Relaxed crystal structures

Pb2TiO4 (Imm2), relaxed in r2SCAN:
{"group": "Imm2", "cell": {"a": 3.773, "b": 13.064, "c": 4.391}, "sites": [["Pb", "4d", 0, 0.3533, 0.12], ["Ti", "2a", 0, 0, 0.0579], ["O", "2a", 0, 0, 0.4609], ["O", "2b", 0, 0.5, 0.4498], ["O", "4d", 0, 0.1467, -0.0454]]}

Pb2TiO4 (I4/mmm), relaxed in r2SCAN:
{"group": "I4/mmm", "cell": {"a": 3.903, "c": 12.888}, "sites": [["Pb", "4e", 0, 0, 0.3511], ["Ti", "2a", 0, 0, 0], ["O", "4c", 0, 0.5, 0], ["O", "4e", 0, 0, 0.1545]]}

PbHfO3 (I4cm), relaxed in r2SCAN:
{"group": "I4cm", "cell": {"a": 5.796, "c": 8.404}, "sites": [["Pb", "4b", 0.5, 0, 0.31], ["Hf", "4a", 0, 0, 0.0352], ["O", "4a", 0, 0, 0.2744], ["O", "8c", 0.2117, 0.7117, 0.0108]]}
